Relaxed surfaces of BaCu2GeS4 (P3121)

Miller indices refer to the conventional cell with roughly a = 6.2 Å, c = 15.3 Å. A slab's termination, or an adsorbate's site, needn't be the most stable one. Unless it was free, the lattice is the bulk crystal's, which may come from another functional.

A (0001) slab (6 Ba, 12 Cu, 6 Ge and 24 S atoms), relaxed in r2SCAN:
48
Lattice="6.2286 0 0 0 10.7883 0 0 0 31.2515" pbc="T T F"
Ba 2.643 0.008 8.205
S 4.429 8.231 8.637
S 1.361 2.718 8.675
Cu 5.663 2.264 9.725
Cu 2.576 7.594 9.752
S 4.47 4.123 10.305
Ge 2.252 3.834 10.402
Ge 5.28 9.184 10.444
S 4.477 0.518 10.54
S 1.359 5.878 10.496
S 1.308 9.464 10.489
Cu 5.508 5.762 11.532
Cu 2.368 0.368 11.716
S 1.694 2.55 12.199
S 4.812 7.889 12.203
Ba 4.783 2.405 13.069
Ba 1.711 7.649 13.1
S 6.196 5.139 13.866
S 3.131 10.523 13.856
Cu 1.531 3.484 14.397
Cu 4.661 8.851 14.395
Ge 1.754 0.006 15.605
S 0.374 1.775 15.562
Ge 4.868 5.388 15.646
S 3.516 7.18 15.608
S 0.402 9.003 15.644
S 3.488 3.619 15.689
Cu 4.645 1.91 16.855
Cu 1.547 7.331 16.856
S 3.082 0.255 17.386
S 0.017 5.659 17.395
Ba 1.669 2.989 18.182
Ba 4.825 8.533 18.152
S 1.698 8.293 19.048
S 4.808 2.844 19.052
Cu 5.482 5.026 19.535
Cu 2.394 10.421 19.72
S 1.362 4.877 20.711
Ge 5.366 1.56 20.85
S 4.422 6.718 20.763
Ge 2.165 6.999 20.808
S 4.474 10.305 20.755
S 1.356 1.271 20.947
Cu 2.548 3.13 21.526
Cu 5.691 8.589 21.499
S 4.475 2.676 22.576
S 1.315 7.952 22.614
Ba 5.757 5.386 23.046

A (10-11) slab (9 Ba, 18 Cu, 9 Ge and 36 S atoms), relaxed in r2SCAN with the first 31 atoms held:
72
Lattice="6.2286 0 0 3.1143 16.366 0 0 0 30.9546" pbc="T T F"
Cu 4.701 15.254 12.229
S 4.864 12.874 12.408
S 3.557 0.094 12.521
Cu 5.53 4.258 12.473
Ba 7.998 13.578 12.869
S 1.346 5.319 12.993
Ba 5.804 7.948 13.371
S 7.574 10.576 13.748
Ba 1.77 2.317 13.872
S 3.557 15.801 14.22
S 4.864 3.021 14.333
Cu 5.53 11.637 14.268
Cu 4.701 0.641 14.512
Cu 2.226 5.902 15.068
S 4.44 9.929 15.415
S 6.275 13.499 15.572
S 4.433 6.26 15.727
Ge 2.216 9.866 15.689
Ge 4.912 15.242 15.917
Ge 5.33 4.251 16.145
S 7.547 7.857 16.107
S 3.161 0.618 16.262
S 1.326 4.188 16.419
Cu 5.34 8.215 16.766
Cu 7.815 13.476 17.321
S 7.978 11.096 17.501
Cu 2.416 2.48 17.566
S 3.557 14.682 17.614
Ba 4.884 11.8 17.962
S 4.46 3.541 18.085
Ba 2.689 6.17 18.463
S 4.91 7.314 7.818
Ba 2.884 9.441 8.327
S 4.393 12.286 8.656
Ba 4.945 4.342 8.774
S 3.565 1.318 9.067
S 1.858 4.704 9.313
Cu 2.661 13.302 9.676
Cu 5.441 7.701 9.906
Cu 1.921 2.488 9.975
S 7.524 11.587 10.269
S 3.188 15.338 10.407
Ge 5.278 11.647 10.556
Ge 4.85 0.656 10.73
S 7.596 8.013 10.694
Ge 2.262 5.989 11.066
S 4.445 9.618 11.076
S 6.237 2.422 11.152
S 4.48 5.979 11.38
Cu 2.241 9.987 11.681
S 4.498 8.794 18.907
Ba 4.893 0.608 18.974
S 6.715 14.071 19.321
S 1.778 1.241 19.357
Cu 2.458 9.873 19.382
Cu 4.727 15.276 19.587
S 7.593 8.192 20.656
S 3.154 11.812 20.652
S 1.34 4.364 20.942
Ge 5.339 8.178 20.918
Ge 8.023 13.605 21.094
Cu 5.375 4.212 21.225
Ge 1.924 2.178 21.472
S 4.47 6.225 21.538
Cu 2.267 6.29 21.505
S 3.379 15.17 21.477
S 4.329 2.371 21.815
Cu 5.06 11.764 21.877
Cu 5.894 0.859 22.006
S 4.999 9.584 22.633
S 6.699 12.997 22.758
Ba 8.087 10.237 22.933

A (10-12) slab (9 Ba, 18 Cu, 9 Ge and 36 S atoms), relaxed in r2SCAN:
72
Lattice="6.2286 0 0 0 18.845 0 0 0 28.4838" pbc="T T F"
S 1.032 9.37 7.726
S 4.134 7.345 7.925
S 0.449 15.8 8.29
S 1.646 3.186 8.601
Ge 5.339 8.995 8.552
Cu 6.104 2.052 8.84
Ba 1.933 18.611 8.863
Cu 2.271 7.933 8.959
S 3.184 13.317 8.963
S 4.97 0.327 9.423
Cu 4.898 15.823 9.535
Ba 5.852 5.238 9.725
Ge 1.757 14.795 9.742
S 4.711 10.238 10.199
Ba 1.639 11.041 10.615
Cu 4.551 13.268 10.741
S 3.122 16.352 10.687
Cu 2.196 2.903 10.786
S 1.279 7.769 10.937
S 0.415 13.854 11.328
Ge 5.371 1.029 11.521
S 4.427 3.064 11.617
Cu 5.48 8.663 11.694
S 1.365 0.882 11.774
S 4.412 6.649 12.231
S 1.305 4.495 12.399
Cu 2.436 17.817 12.464
Ge 2.201 6.526 12.565
S 3.49 12.673 12.742
Cu 5.331 4.663 13.104
S 4.485 18.68 13.205
Ba 4.864 15.565 13.322
S 0.025 10.148 13.387
Cu 1.546 13.752 13.394
S 1.743 16.109 13.871
Ba 2.7 2.27 14.242
Ge 4.858 11.693 14.242
S 1.743 7.276 14.613
Cu 1.546 9.633 15.09
S 0.025 13.237 15.097
Ba 4.864 7.82 15.162
S 4.485 4.705 15.278
Cu 5.331 18.722 15.38
S 3.49 10.712 15.741
Ge 2.201 16.859 15.918
Cu 2.436 5.569 16.02
S 1.305 0.045 16.085
S 4.412 16.736 16.253
S 1.365 3.658 16.71
Cu 5.48 14.722 16.79
S 4.427 1.476 16.867
Ge 5.371 3.511 16.962
S 0.415 9.531 17.156
S 1.279 15.616 17.547
Cu 2.196 1.637 17.698
Cu 4.551 10.117 17.743
S 3.122 7.033 17.797
Ba 1.639 12.344 17.869
S 4.711 13.147 18.285
Ge 1.757 8.59 18.742
Ba 5.852 18.147 18.759
Cu 4.898 7.562 18.949
S 4.97 4.213 19.061
S 3.184 10.068 19.521
Cu 2.271 15.452 19.525
Cu 6.104 2.488 19.643
Ba 1.933 4.774 19.621
S 1.646 1.354 19.883
Ge 5.339 14.39 19.932
S 0.449 7.585 20.194
S 4.134 16.04 20.559
S 1.032 14.015 20.757

A (10-14) slab (12 Ba, 24 Cu, 12 Ge and 48 S atoms), relaxed in r2SCAN:
96
Lattice="6.2286 0 0 0 26.5386 0 0 0 27.859" pbc="T T F"
S 3.268 9.315 7.894
S 1.173 3.453 8.009
S 0.514 11.816 7.994
S 4.925 6.119 8.125
Cu 5.006 10.549 8.137
S 1.263 26.405 8.366
Ba 1.826 6.407 8.688
S 4.328 2.035 8.822
Cu 5.415 4.102 8.951
Ge 2.194 19.039 9.037
Ge 2.095 1.809 9.102
Cu 4.784 8.069 9.237
Ge 1.838 10.499 9.172
Ba 2.591 23.834 9.321
Cu 5.531 0.199 9.361
S 4.523 18.968 9.367
Ba 1.737 14.357 9.575
Cu 5.481 20.903 9.845
Cu 5.487 17.072 10.001
S 1.454 21.038 10.138
S 0.507 8.983 10.215
S 4.878 14.917 10.266
S 3.118 11.756 10.49
S 1.457 17.409 10.564
S 4.409 25.708 11.036
S 0.031 4.883 11.078
S 3.518 7.517 11.232
S 1.658 1.767 11.334
S 4.399 22.167 11.377
Ba 4.77 2.176 12.046
S 1.324 24.203 12.094
Cu 2.374 26.268 12.145
Cu 1.579 8.318 12.18
Cu 2.196 21.987 12.169
Ge 5.319 24.032 12.246
Ge 4.873 6.115 12.327
Ge 5.343 14.783 12.447
Ba 5.896 19.358 12.401
Cu 1.522 3.822 12.497
Ba 4.877 10.092 12.542
Cu 2.391 12.45 12.596
Cu 2.261 16.721 12.579
S 1.332 14.525 12.687
S 4.464 16.659 13.317
S 3.488 4.707 13.418
S 1.736 10.386 13.437
S 0.02 7.348 13.605
S 4.464 13.064 13.62
S 1.35 21.309 14.239
S 3.135 0.486 14.254
S 0.374 3.127 14.441
S 4.851 23.987 14.422
S 1.35 17.714 14.542
S 4.446 19.848 15.172
Cu 5.375 17.652 15.28
Cu 5.505 21.923 15.263
Ba 1.763 24.281 15.317
Cu 4.636 4.012 15.362
Ge 2.228 19.59 15.412
Ge 1.759 1.72 15.532
Ba 2.782 15.015 15.458
Ge 2.204 10.342 15.613
Cu 5.488 8.105 15.714
Cu 5.31 12.386 15.69
Cu 4.693 26.055 15.679
Ba 1.656 5.658 15.813
S 4.438 10.17 15.765
S 4.772 6.068 16.525
S 1.285 12.206 16.482
S 0.404 0.318 16.627
S 3.145 2.951 16.781
S 1.295 8.665 16.823
S 4.571 16.964 17.295
S 0.004 22.617 17.369
S 1.764 19.457 17.593
S 3.621 25.39 17.644
S 4.568 13.335 17.721
Cu 2.373 17.301 17.858
Cu 2.367 13.47 18.014
Ba 4.851 20.016 18.283
Cu 2.416 7.636 18.498
Ba 5.705 10.539 18.538
S 1.409 15.405 18.492
Cu 1.67 26.304 18.622
Ge 4.953 23.874 18.687
Ge 5.21 6.025 18.757
Ge 5.309 15.334 18.822
Cu 2.301 3.733 18.908
S 1.214 5.799 19.037
Ba 4.941 1.428 19.171
S 4.378 7.969 19.493
S 1.811 1.716 19.734
Cu 1.892 23.824 19.722
S 4.287 4.382 19.85
S 3.629 22.557 19.865
S 0.154 25.058 19.965

A (10-13) slab (9 Ba, 18 Cu, 9 Ge and 36 S atoms), relaxed in r2SCAN with the first 24 atoms held:
72
Lattice="6.2286 0 0 3.1143 22.3745 0 0 0 26.3948" pbc="T T F"
Cu 2.226 0.618 11.625
S 6.672 13.72 11.651
S 3.161 11.054 11.807
Ge 8.444 21.033 11.832
S 4.44 20.852 12.048
Cu 5.53 18.809 12.291
S 4.433 0.637 12.375
S 4.864 8.037 12.431
Cu 4.701 14.66 12.46
S 1.346 5.381 12.578
Ba 7.998 16.444 12.653
Ge 1.797 12.449 12.907
Ba 1.77 8.454 13.161
S 7.574 19.517 13.237
S 1.318 1.886 13.44
Cu 4.701 10.238 13.354
S 4.864 16.861 13.384
Cu 5.53 6.089 13.523
S 4.44 4.046 13.767
Ge 2.216 3.865 13.982
S 3.161 13.844 14.007
Cu 5.34 1.905 14.189
S 6.672 11.178 14.163
Ba 5.804 21.686 14.77
S 3.643 17.514 7.821
S 4.555 2.397 8.071
S 6.389 15.045 8.078
Ge 2.335 2.539 8.158
S 1.466 4.563 8.222
Cu 8.134 16.289 8.16
Cu 5.511 4.424 8.286
S 1.844 11.959 8.714
S 4.31 9.28 8.893
Ba 4.86 20.162 9.011
Cu 5.429 0.616 9.075
Ge 4.965 16.379 9.187
Ba 4.97 12.306 9.273
S 1.423 1.022 9.55
Cu 2.339 6.171 9.543
Cu 7.906 14.02 9.599
S 7.998 20.883 9.627
S 4.501 5.766 9.728
Cu 2.359 10.081 9.78
S 1.26 8.035 9.902
Ge 5.27 7.853 10.216
S 6.264 17.801 10.315
S 3.624 15.052 10.437
Ba 5.875 3.275 11.141
S 3.553 9.875 15.367
Cu 8.354 19.111 15.376
S 6.259 7.144 15.557
Ge 5.251 17.073 15.564
S 7.495 16.881 15.742
Cu 2.298 14.755 16.019
S 1.764 4.016 16.175
S 4.352 19.057 16.157
S 4.534 1.459 16.276
Cu 1.621 10.869 16.27
Ba 4.932 12.52 16.526
Ge 4.851 8.517 16.637
Cu 2.34 1.925 16.774
Ba 4.869 4.615 16.793
S 4.352 15.621 16.971
Cu 1.623 8.268 17.164
S 1.805 12.946 17.229
S 7.627 20.315 17.267
Cu 5.428 20.522 17.532
S 1.344 0.13 17.651
S 6.328 9.786 17.739
S 3.474 7.298 17.841
Ge 5.252 0.125 18.084
Ba 2.57 17.711 18.273

A (10-13) slab (9 Ba, 18 Cu, 9 Ge and 36 S atoms), relaxed in r2SCAN with the first 24 atoms held:
72
Lattice="6.2286 0 0 3.1143 22.3745 0 0 0 26.3948" pbc="T T F"
Cu 2.226 0.618 11.625
S 6.672 13.72 11.651
S 3.161 11.054 11.807
Ge 8.444 21.033 11.832
S 4.44 20.852 12.048
Cu 5.53 18.809 12.291
S 4.433 0.637 12.375
S 4.864 8.037 12.431
Cu 4.701 14.66 12.46
S 1.346 5.381 12.578
Ba 7.998 16.444 12.653
Ge 1.797 12.449 12.907
Ba 1.77 8.454 13.161
S 7.574 19.517 13.237
S 1.318 1.886 13.44
Cu 4.701 10.238 13.354
S 4.864 16.861 13.384
Cu 5.53 6.089 13.523
S 4.44 4.046 13.767
Ge 2.216 3.865 13.982
S 3.161 13.844 14.007
Cu 5.34 1.905 14.189
S 6.672 11.178 14.163
Ba 5.804 21.686 14.77
S 3.638 17.523 7.823
S 4.562 2.391 8.068
Ge 2.315 2.496 8.054
S 6.384 15.051 8.076
Cu 8.126 16.301 8.157
Cu 5.516 4.414 8.273
S 1.469 4.548 8.251
S 1.828 11.969 8.713
S 4.309 9.291 8.907
Ba 4.862 20.187 9.007
Cu 5.444 0.612 9.064
Ge 4.962 16.388 9.185
Ba 4.962 12.313 9.272
Cu 2.342 6.176 9.539
S 1.431 1.017 9.55
Cu 7.908 14.031 9.602
S 7.996 20.88 9.633
S 4.502 5.766 9.713
Cu 2.347 10.094 9.781
S 1.26 8.036 9.919
Ge 5.27 7.847 10.211
S 6.262 17.803 10.315
S 3.622 15.059 10.438
Ba 5.893 3.263 11.109
S 3.554 9.879 15.37
Cu 8.352 19.11 15.373
S 6.253 7.153 15.561
Ge 5.249 17.071 15.564
S 7.49 16.877 15.749
Cu 2.301 14.74 16.017
S 1.764 4.016 16.18
S 4.348 19.055 16.161
S 4.531 1.462 16.277
Cu 1.614 10.863 16.261
Ba 4.929 12.519 16.526
Ge 4.841 8.526 16.644
Cu 2.334 1.924 16.778
Ba 4.867 4.614 16.792
S 4.347 15.619 16.97
Cu 1.596 8.213 17.128
S 8.019 12.938 17.231
S 7.625 20.314 17.268
Cu 5.425 20.52 17.531
S 1.349 0.132 17.673
S 6.337 9.777 17.742
S 3.467 7.303 17.847
Ge 5.252 0.122 18.078
Ba 2.567 17.709 18.274
